Relaxed structures: I-42d AgGaSe2(101) on F-43m ZnSe(110)

3 cells of AgGaSe2(101) on 5 of ZnSe(110), with [1-1-1] along [1-1-2]; the film is strained by +5.0% and −4.2% in the plane and −0.9% along its normal. The learned potential PET-MAD placed the film on the substrate, for up to three pairs of terminations. DFT then relaxed up to 6 Å on each side of the interface, with the rest of the substrate held and the rest of the film rigid, and the same atoms of each slab alone.

The interface (30 Ag, 30 Ga, 110 Se and 50 Zn atoms), relaxed in r2SCAN+rVV10:
220
Lattice="3.9914 5.6447 0 -11.9743 11.2894 0 0 0 60.48" pbc="T T F"
Se -3.995 4.357 7.929
Se -0.003 4.356 7.929
Se -7.986 10.001 7.929
Se -3.995 10.001 7.929
Se -7.986 15.646 7.929
Zn -2 3.236 8.562
Zn 1.991 3.236 8.562
Zn -5.992 8.88 8.562
Zn -2 8.881 8.562
Zn -5.992 14.525 8.562
Zn -3.991 5.633 9.998
Zn 0.001 5.633 9.998
Zn -7.982 11.277 9.998
Zn -3.991 11.277 9.998
Zn -7.982 16.922 9.998
Se -5.988 7.052 10.099
Se -1.996 7.052 10.099
Se 1.995 7.052 10.099
Se -9.979 12.697 10.099
Se -5.988 12.697 10.099
Zn -1.994 2.833 12.098
Zn 1.997 2.833 12.098
Se -3.991 4.252 12.054
Se 0.001 4.252 12.054
Zn -5.986 8.478 12.098
Zn -1.994 8.478 12.098
Se -7.982 9.897 12.054
Se -3.991 9.897 12.054
Zn -5.986 14.122 12.098
Se -7.982 15.541 12.054
Zn 0 0 14.068
Zn -3.991 5.645 14.068
Zn 0 5.645 14.068
Se -5.987 7.056 14.068
Se -1.996 7.056 14.068
Se 1.996 7.056 14.068
Zn -7.983 11.289 14.068
Zn -3.991 11.289 14.068
Se -9.979 12.701 14.068
Se -5.987 12.701 14.068
Zn -1.996 2.822 16.063
Zn 1.996 2.822 16.063
Se -3.991 4.234 16.063
Se 0 4.234 16.063
Zn -5.987 8.467 16.063
Zn -1.996 8.467 16.063
Se -7.983 9.878 16.063
Se -3.991 9.878 16.063
Zn -5.987 14.112 16.063
Se -7.983 15.523 16.063
Zn 0 0 18.059
Zn -3.991 5.645 18.059
Zn 0 5.645 18.059
Se -5.987 7.056 18.059
Se -1.996 7.056 18.059
Se 1.996 7.056 18.059
Zn -7.983 11.289 18.059
Zn -3.991 11.289 18.059
Se -9.979 12.701 18.059
Se -5.987 12.701 18.059
Zn -1.996 2.822 20.055
Zn 1.996 2.822 20.055
Se -3.991 4.234 20.055
Se 0 4.234 20.055
Zn -5.987 8.467 20.055
Zn -1.996 8.467 20.055
Se -7.983 9.878 20.055
Se -3.991 9.878 20.055
Zn -5.987 14.112 20.055
Se -7.983 15.523 20.055
Zn -3.973 5.642 22.045
Se 1.97 7.019 22.025
Se -5.981 7.055 22.043
Zn -7.999 11.31 22.018
Zn -3.988 11.303 22.028
Se -5.986 12.695 22.027
Zn 0.006 0.012 22.05
Zn -0.03 5.614 22.07
Se -1.988 7.077 22.065
Se -9.982 12.738 22.077
Zn 1.997 2.931 24.05
Zn -5.992 8.476 24.042
Zn -1.982 8.539 24.038
Se -8.01 9.88 24.014
Se -4.005 9.877 23.995
Zn -5.989 14.058 24.048
Se -7.923 15.528 24.045
Zn -1.992 2.659 24.101
Se -3.925 4.226 24.066
Se -0.088 4.176 24.059
Zn -4.001 6.066 25.605
Zn -7.981 11.678 25.574
Zn -0.202 5.63 26.02
Se 1.957 6.744 25.953
Se -6.094 7.118 26.034
Zn -4.05 11.279 25.964
Se -1.979 7.276 26.104
Zn -11.855 11.24 26.088
Se -5.939 12.765 26.08
Se -10.012 12.903 26.114
Se -1.052 4.377 28.038
Se -3.883 10.002 28.043
Ag -8.095 13.284 28.02
Se -6.944 15.597 28.045
Ag -4.537 7.54 28.165
Ag -1.659 1.958 28.381
Ag 1.19 3.001 28.422
Ag -1.682 8.594 28.499
Ag -8.668 9.117 29.069
Se -4.437 5.459 29.619
Se -7.241 11.321 29.576
Se 2.025 5.517 29.787
Ga -4.898 10.8 30.015
Ga -2.052 5.184 30.072
Ga -7.616 16.449 30.164
Se -1.2 7.353 30.739
Se -10.516 12.925 30.686
Se -3.84 12.887 30.659
Ga -5.51 6.899 31.279
Ga 1.09 7.029 31.401
Ga -8.229 12.609 31.367
Se -4.72 9.152 31.797
Se -1.922 3.549 31.875
Se -7.263 14.78 31.888
Ag 0.553 3.083 32.727
Ag -8.733 8.714 32.694
Ag -2.261 8.774 32.755
Se -5.394 5.558 33.312
Se 1.259 5.558 33.312
Se -8.055 11.202 33.312
Ag -2.984 4.741 34.002
Ag -5.645 10.386 34.002
Ag -8.306 16.03 34.002
Se 0.662 1.451 34.775
Se -1.999 7.096 34.775
Se -4.66 12.741 34.775
Ga -6.38 6.514 35.292
Ga 0.273 6.514 35.292
Ga -9.04 12.159 35.292
Se -2.705 2.971 35.933
Se -5.366 8.616 35.933
Se -8.027 14.26 35.933
Ga -0.423 2.647 36.576
Ga -3.084 8.291 36.576
Ga -5.745 13.936 36.576
Se 0.461 4.859 37.055
Se -8.853 10.504 37.055
Se -2.2 10.504 37.055
Ag -3.74 4.39 37.934
Ag 2.912 4.39 37.934
Ag -6.401 10.035 37.934
Se -0.288 1.209 38.516
Se -2.949 6.854 38.516
Se -5.61 12.498 38.516
Ag -0.54 6.037 39.206
Ag -9.853 11.682 39.206
Ag -3.201 11.682 39.206
Se -6.207 8.392 39.979
Se 0.445 8.392 39.979
Se -8.868 14.037 39.979
Ga -1.274 2.166 40.495
Ga -3.935 7.811 40.495
Ga -6.596 13.455 40.495
Se -0.26 4.267 41.136
Se -9.573 9.912 41.136
Se -2.921 9.912 41.136
Ga 2.022 3.943 41.78
Ga -7.292 9.588 41.78
Ga -0.639 9.588 41.78
Se -3.747 6.155 42.259
Se 2.905 6.155 42.259
Se -6.408 11.8 42.259
Ag -1.296 5.687 43.137
Ag -10.609 11.331 43.137
Ag -3.957 11.331 43.137
Se -7.157 8.15 43.719
Se -0.505 8.15 43.719
Se -9.818 13.795 43.719
Ag -4.748 7.334 44.41
Ag 1.905 7.334 44.41
Ag -7.409 12.978 44.41
Se -1.102 4.044 45.182
Se -3.763 9.689 45.182
Se -6.424 15.333 45.182
Ga 1.17 3.462 45.699
Ga -8.143 9.107 45.699
Ga -1.491 9.107 45.699
Se -4.468 5.564 46.34
Se 2.184 5.564 46.34
Se -7.129 11.208 46.34
Ga -2.186 5.239 46.983
Ga -11.5 10.884 46.983
Ga -4.847 10.884 46.983
Se -1.303 7.452 47.462
Se -10.616 13.097 47.462
Se -3.964 13.097 47.462
Ag -5.486 6.991 48.403
Ag 1.166 6.991 48.403
Ag -8.147 12.636 48.403
Se -2.026 3.835 48.918
Se -4.687 9.48 48.918
Se -7.348 15.125 48.918
Ag 0.284 2.785 49.682
Ag -2.377 8.43 49.682
Ag -5.038 14.075 49.682
Se -5.294 5.206 50.353
Se 1.358 5.206 50.353
Se -7.955 10.851 50.353
Ga -2.945 4.805 50.947
Ga -5.606 10.449 50.947
Ga -8.267 16.094 50.947
Ga -6.375 6.956 51.511
Ga 0.278 6.956 51.511
Ga -9.036 12.601 51.511
Se 0.603 1.238 51.782
Se -2.058 6.883 51.782
Se -4.719 12.528 51.782
Se -2.649 3.08 52.567
Se -5.31 8.725 52.567
Se -7.971 14.369 52.567

The strained slab of I-42d AgGaSe2(101) alone (30 Ag, 30 Ga and 60 Se atoms), relaxed in r2SCAN+rVV10:
120
Lattice="3.9914 5.6447 0 -11.9743 11.2894 0 0 0 38.4" pbc="T T F"
Se -1.331 4.498 6.836
Se -10.644 10.142 6.837
Se -3.992 10.143 6.836
Ag -1.748 2.133 7.383
Ag -4.409 7.778 7.383
Ag -7.07 13.422 7.383
Ag 0.618 3.474 8.238
Ag -8.695 9.119 8.238
Ag -2.043 9.119 8.238
Se -4.51 5.63 8.624
Se 2.142 5.63 8.624
Se -7.171 11.275 8.624
Ga -2.151 5.095 8.973
Ga -4.812 10.74 8.973
Ga -7.473 16.385 8.973
Se -1.181 7.213 9.731
Se -10.495 12.858 9.731
Se -3.842 12.858 9.731
Ga -5.53 6.969 10.376
Ga 1.122 6.969 10.376
Ga -8.191 12.614 10.376
Se -1.998 3.53 10.854
Se -4.659 9.174 10.854
Se -7.32 14.819 10.854
Ag 0.484 3.065 11.703
Ag -8.83 8.71 11.703
Ag -2.177 8.71 11.703
Se -5.394 5.532 12.309
Se 1.258 5.532 12.309
Se -8.055 11.177 12.309
Ag -2.985 4.715 12.999
Ag -5.645 10.36 12.999
Ag -8.306 16.005 12.999
Se 0.661 1.426 13.771
Se -2 7.07 13.771
Se -4.661 12.715 13.771
Ga -6.38 6.489 14.288
Ga 0.273 6.489 14.288
Ga -9.041 12.133 14.288
Se -2.705 2.945 14.929
Se -5.366 8.59 14.929
Se -8.027 14.235 14.929
Ga -0.423 2.621 15.573
Ga -3.084 8.266 15.573
Ga -5.745 13.91 15.573
Se 0.46 4.833 16.052
Se -8.853 10.478 16.052
Se -2.201 10.478 16.052
Ag -3.74 4.365 16.93
Ag 2.912 4.365 16.93
Ag -6.401 10.009 16.93
Se -0.289 1.183 17.512
Se -2.95 6.828 17.512
Se -5.61 12.473 17.512
Ag -0.54 6.012 18.202
Ag -9.853 11.656 18.202
Ag -3.201 11.656 18.202
Se -6.208 8.367 18.975
Se 0.445 8.367 18.975
Se -8.869 14.011 18.975
Ga -1.274 2.14 19.492
Ga -3.935 7.785 19.492
Ga -6.596 13.43 19.492
Se -0.26 4.241 20.133
Se -9.574 9.886 20.133
Se -2.921 9.886 20.133
Ga 2.021 3.917 20.776
Ga -7.292 9.562 20.776
Ga -0.64 9.562 20.776
Se -3.748 6.13 21.255
Se 2.905 6.13 21.255
Se -6.409 11.775 21.255
Ag -1.296 5.661 22.134
Ag -10.609 11.306 22.134
Ag -3.957 11.306 22.134
Se -7.157 8.124 22.716
Se -0.505 8.125 22.716
Se -9.818 13.769 22.716
Ag -4.748 7.308 23.406
Ag 1.904 7.308 23.406
Ag -7.409 12.953 23.406
Se -1.102 4.018 24.179
Se -3.763 9.663 24.179
Se -6.424 15.308 24.179
Ga 1.17 3.437 24.695
Ga -8.143 9.081 24.695
Ga -1.491 9.081 24.695
Se -4.468 5.538 25.337
Se 2.184 5.538 25.337
Se -7.129 11.182 25.337
Ga -2.187 5.214 25.98
Ga -11.5 10.858 25.98
Ga -4.848 10.858 25.98
Se -1.303 7.426 26.459
Se -10.617 13.071 26.459
Se -3.964 13.071 26.459
Ag -5.487 6.966 27.399
Ag 1.166 6.966 27.399
Ag -8.148 12.61 27.399
Se -2.026 3.809 27.915
Se -4.687 9.454 27.915
Se -7.348 15.099 27.915
Ag 0.283 2.76 28.679
Ag -2.378 8.404 28.679
Ag -5.038 14.049 28.679
Se -5.295 5.18 29.35
Se 1.358 5.18 29.35
Se -7.955 10.825 29.35
Ga -2.946 4.779 29.943
Ga -5.606 10.424 29.943
Ga -8.268 16.068 29.943
Ga -6.375 6.931 30.507
Ga 0.277 6.931 30.507
Ga -9.036 12.575 30.507
Se 0.602 1.212 30.779
Se -2.059 6.857 30.779
Se -4.72 12.502 30.779
Se -2.649 3.054 31.564
Se -5.31 8.699 31.564
Se -7.971 14.344 31.564

The interface (30 Ag, 30 Ga, 110 Se and 50 Zn atoms), relaxed in r2SCAN+rVV10:
220
Lattice="3.9914 5.6447 0 -11.9743 11.2894 0 0 0 57.6" pbc="T T F"
Se -3.995 4.357 6.583
Se -0.003 4.356 6.583
Se -7.986 10.001 6.583
Se -3.995 10.001 6.583
Se -7.986 15.646 6.583
Zn -2 3.236 7.216
Zn 1.991 3.236 7.216
Zn -5.992 8.88 7.216
Zn -2 8.881 7.216
Zn -5.992 14.525 7.216
Zn -3.991 5.633 8.652
Zn 0.001 5.633 8.652
Zn -7.982 11.277 8.652
Zn -3.991 11.277 8.652
Zn -7.982 16.922 8.652
Se -5.988 7.052 8.753
Se -1.996 7.052 8.753
Se 1.995 7.052 8.753
Se -9.979 12.697 8.753
Se -5.988 12.697 8.753
Se -3.991 4.252 10.708
Se 0.001 4.252 10.708
Se -7.982 9.897 10.708
Se -3.991 9.897 10.708
Se -7.982 15.541 10.708
Zn -1.994 2.833 10.752
Zn 1.997 2.833 10.752
Zn -5.986 8.478 10.752
Zn -1.994 8.478 10.752
Zn -5.986 14.122 10.752
Zn 0 0 12.721
Zn -3.991 5.645 12.721
Zn 0 5.645 12.721
Se -5.987 7.056 12.721
Se -1.996 7.056 12.721
Se 1.996 7.056 12.721
Zn -7.983 11.289 12.721
Zn -3.991 11.289 12.721
Se -9.979 12.701 12.721
Se -5.987 12.701 12.721
Zn -1.996 2.822 14.717
Zn 1.996 2.822 14.717
Se -3.991 4.234 14.717
Se 0 4.234 14.717
Zn -5.987 8.467 14.717
Zn -1.996 8.467 14.717
Se -7.983 9.878 14.717
Se -3.991 9.878 14.717
Zn -5.987 14.112 14.717
Se -7.983 15.523 14.717
Zn 0 0 16.713
Zn -3.991 5.645 16.713
Zn 0 5.645 16.713
Se -5.987 7.056 16.713
Se -1.996 7.056 16.713
Se 1.996 7.056 16.713
Zn -7.983 11.289 16.713
Zn -3.991 11.289 16.713
Se -9.979 12.701 16.713
Se -5.987 12.701 16.713
Zn -1.996 2.822 18.709
Zn 1.996 2.822 18.709
Se -3.991 4.234 18.709
Se 0 4.234 18.709
Zn -5.987 8.467 18.709
Zn -1.996 8.467 18.709
Se -7.983 9.878 18.709
Se -3.991 9.878 18.709
Zn -5.987 14.112 18.709
Se -7.983 15.523 18.709
Zn 0.008 0.028 20.717
Zn -4.007 5.613 20.699
Zn -0.009 5.668 20.677
Se -5.978 7.045 20.705
Se -2.03 7.026 20.669
Se 1.995 7.072 20.732
Zn -7.964 11.315 20.652
Se -9.947 12.725 20.703
Se -5.988 12.713 20.708
Zn -3.99 11.266 20.752
Se -8.01 9.786 22.527
Se -4.102 4.131 22.625
Se 0.046 4.195 22.623
Zn -5.944 8.531 22.635
Zn -9.867 14.21 22.636
Zn -2.028 2.889 22.712
Zn -6.075 14.089 22.739
Zn -2.043 8.247 22.788
Se -3.941 9.902 22.814
Se -7.96 15.726 22.849
Zn -7.793 11.146 24.472
Zn -4.062 5.508 24.637
Zn 0.051 5.6 24.599
Se -9.713 12.686 24.583
Se -2.05 6.77 24.678
Se -5.965 7.121 24.675
Zn -4.158 11.5 24.692
Se -6.145 12.814 24.758
Zn 0.051 0.318 24.874
Se 1.894 7.273 24.866
Se -8.137 9.422 26.213
Se -1.15 9.495 26.167
Se 0.663 3.79 26.319
Ga -9.151 14.067 26.564
Ga -5.965 8.51 26.689
Ga -3.013 2.922 26.87
Se -4.617 10.539 27.052
Se -7.738 16.101 27.069
Se -2.281 5.069 27.637
Ga -9.41 10.398 27.953
Ga -2.362 10.467 27.986
Ga -0.034 4.91 28.27
Se -8.57 12.624 28.424
Se -5.904 7.109 28.63
Se 1.004 7.027 28.702
Ag -5.958 11.96 28.949
Ag -0.466 0.775 29.147
Ag -3.435 6.676 29.374
Se -9.332 8.92 29.862
Se -2.429 9.041 29.926
Se 0.241 3.303 30.02
Ag -9.269 13.938 30.643
Ag -0.039 8.343 30.72
Ag -6.909 8.414 30.78
Se -2.992 4.989 31.382
Se -5.653 10.634 31.382
Se -8.314 16.279 31.382
Ga -0.72 4.408 31.899
Ga -10.033 10.052 31.899
Ga -3.381 10.052 31.899
Se -6.358 6.509 32.54
Se 0.294 6.509 32.54
Se -9.019 12.153 32.54
Ga -4.076 6.185 33.183
Ga 2.576 6.185 33.183
Ga -6.737 11.829 33.183
Se -0.532 2.753 33.662
Se -3.193 8.397 33.662
Se -5.854 14.042 33.662
Ag -7.394 7.928 34.541
Ag -0.741 7.928 34.541
Ag -10.055 13.573 34.541
Se -3.942 4.747 35.123
Se 2.711 4.747 35.123
Se -6.603 10.392 35.123
Ag -1.532 3.931 35.813
Ag -4.193 9.575 35.813
Ag -6.854 15.22 35.813
Se -0.548 6.286 36.586
Se -9.861 11.93 36.586
Se -3.208 11.93 36.586
Ga -4.928 5.704 37.102
Ga 1.725 5.704 37.102
Ga -7.589 11.349 37.102
Se -1.253 2.16 37.743
Se -3.914 7.805 37.743
Se -6.575 13.45 37.743
Ga 1.029 1.836 38.387
Ga -1.632 7.481 38.387
Ga -4.293 13.126 38.387
Se 1.913 4.049 38.866
Se -7.401 9.694 38.866
Se -0.748 9.694 38.866
Ag -2.288 3.58 39.744
Ag -4.949 9.225 39.744
Ag -7.61 14.869 39.744
Se -1.497 6.043 40.327
Se -10.811 11.688 40.327
Se -4.158 11.688 40.327
Ag 0.912 5.227 41.017
Ag -8.401 10.872 41.017
Ag -1.749 10.872 41.017
Se -4.755 7.582 41.789
Se 1.897 7.582 41.789
Se -7.417 13.227 41.789
Ga 0.178 1.356 42.306
Ga -2.483 7 42.306
Ga -5.144 12.645 42.306
Se 1.192 3.457 42.947
Se -8.122 9.101 42.947
Se -1.469 9.101 42.947
Ga -3.179 3.133 43.59
Ga -5.84 8.777 43.59
Ga -8.501 14.422 43.59
Se -2.296 5.345 44.069
Se -11.609 10.99 44.069
Se -4.956 10.99 44.069
Ag 0.156 4.876 44.948
Ag -9.157 10.521 44.948
Ag -2.505 10.521 44.948
Se -5.705 7.34 45.53
Se 0.947 7.34 45.53
Se -8.366 12.985 45.53
Ag -0.635 0.879 46.22
Ag -3.296 6.523 46.22
Ag -5.957 12.168 46.22
Se 0.338 3.235 46.987
Se -8.976 8.879 46.987
Se -2.323 8.879 46.987
Ga -6.706 8.306 47.494
Ga -0.053 8.306 47.494
Ga -9.367 13.951 47.494
Se -2.992 4.753 48.168
Se -5.653 10.397 48.168
Se -8.314 16.042 48.168
Ga -0.719 4.346 48.883
Ga -10.033 9.991 48.883
Ga -3.38 9.991 48.883
Se -6.32 6.573 49.168
Se 0.333 6.573 49.168
Se -8.981 12.218 49.168
Ag -1.081 1.128 49.68
Ag -3.743 6.773 49.68
Ag -6.403 12.418 49.68
Ag 1.369 2.23 50.497
Ag -7.944 7.875 50.497
Ag -1.292 7.875 50.497
Se -0.746 3.353 51.029
Se -3.407 8.998 51.029
Se -6.068 14.643 51.029

The strained slab of I-42d AgGaSe2(101) alone (30 Ag, 30 Ga and 60 Se atoms), relaxed in r2SCAN+rVV10:
120
Lattice="3.9914 5.6447 0 -11.9743 11.2894 0 0 0 38.4" pbc="T T F"
Se 1.146 3.514 6.822
Se -8.166 9.159 6.822
Se -1.514 9.159 6.822
Se -2.162 5.298 7.713
Se -11.476 10.943 7.714
Se -4.823 10.943 7.714
Ga -3.467 3.337 7.905
Ga -6.128 8.982 7.904
Ga -8.79 14.627 7.905
Ga 0.063 4.86 8.458
Ga -9.25 10.505 8.458
Ga -2.598 10.505 8.458
Se -5.455 7.007 9.01
Se 1.197 7.007 9.01
Se -8.117 12.651 9.01
Ag -0.251 0.995 9.891
Ag -2.912 6.639 9.891
Ag -5.573 12.284 9.891
Se 0.277 3.503 10.476
Se -9.037 9.148 10.476
Se -2.384 9.148 10.476
Ag -6.618 8.224 11.059
Ag 0.034 8.224 11.059
Ag -9.279 13.869 11.059
Se -2.996 4.989 11.931
Se -5.657 10.633 11.931
Se -8.318 16.278 11.931
Ga -0.724 4.407 12.448
Ga -10.037 10.052 12.448
Ga -3.385 10.052 12.448
Se -6.362 6.508 13.089
Se 0.29 6.508 13.089
Se -9.023 12.153 13.089
Ga -4.08 6.184 13.732
Ga 2.572 6.184 13.732
Ga -6.741 11.829 13.732
Se -0.536 2.752 14.211
Se -3.197 8.397 14.211
Se -5.858 14.041 14.211
Ag -7.397 7.928 15.09
Ag -0.745 7.928 15.09
Ag -10.058 13.573 15.09
Se -3.946 4.747 15.672
Se 2.707 4.747 15.672
Se -6.607 10.391 15.672
Ag -1.536 3.93 16.362
Ag -4.197 9.575 16.362
Ag -6.858 15.219 16.362
Se -0.552 6.285 17.135
Se -9.865 11.93 17.135
Se -3.212 11.93 17.135
Ga -4.932 5.704 17.651
Ga 1.721 5.704 17.651
Ga -7.593 11.348 17.651
Se -1.257 2.16 18.293
Se -3.918 7.805 18.293
Se -6.579 13.449 18.293
Ga 1.025 1.836 18.936
Ga -1.636 7.481 18.936
Ga -4.297 13.125 18.936
Se 1.909 4.048 19.415
Se -7.405 9.693 19.415
Se -0.752 9.693 19.415
Ag -2.292 3.579 20.293
Ag -4.953 9.224 20.293
Ag -7.614 14.869 20.293
Se -1.501 6.043 20.876
Se -10.815 11.688 20.876
Se -4.162 11.688 20.876
Ag 0.908 5.226 21.566
Ag -8.405 10.871 21.566
Ag -1.753 10.871 21.566
Se -4.759 7.581 22.338
Se 1.893 7.581 22.338
Se -7.42 13.226 22.338
Ga 0.174 1.355 22.855
Ga -2.487 7 22.855
Ga -5.148 12.645 22.855
Se 1.188 3.456 23.496
Se -8.126 9.101 23.496
Se -1.473 9.101 23.496
Ga -3.183 3.132 24.14
Ga -5.844 8.777 24.14
Ga -8.505 14.422 24.14
Se -2.299 5.345 24.619
Se -11.613 10.989 24.619
Se -4.96 10.989 24.619
Ag 0.152 4.876 25.497
Ag -9.161 10.521 25.497
Ag -2.509 10.521 25.497
Se -5.709 7.339 26.079
Se 0.943 7.339 26.079
Se -8.37 12.984 26.079
Ag -0.639 0.878 26.769
Ag -3.3 6.523 26.769
Ag -5.961 12.167 26.769
Se 0.334 3.234 27.536
Se -8.979 8.879 27.536
Se -2.327 8.879 27.536
Ga -6.71 8.306 28.043
Ga -0.057 8.306 28.043
Ga -9.37 13.95 28.043
Se -2.996 4.752 28.717
Se -5.657 10.397 28.717
Se -8.318 16.041 28.717
Ga -0.723 4.346 29.432
Ga -10.037 9.99 29.432
Ga -3.384 9.99 29.432
Se -6.324 6.572 29.718
Se 0.329 6.572 29.718
Se -8.985 12.217 29.718
Ag -1.085 1.128 30.229
Ag -3.746 6.773 30.229
Ag -6.407 12.417 30.229
Ag 1.365 2.229 31.046
Ag -7.948 7.874 31.046
Ag -1.296 7.874 31.046
Se -0.75 3.353 31.578
Se -3.411 8.997 31.578
Se -6.072 14.642 31.578
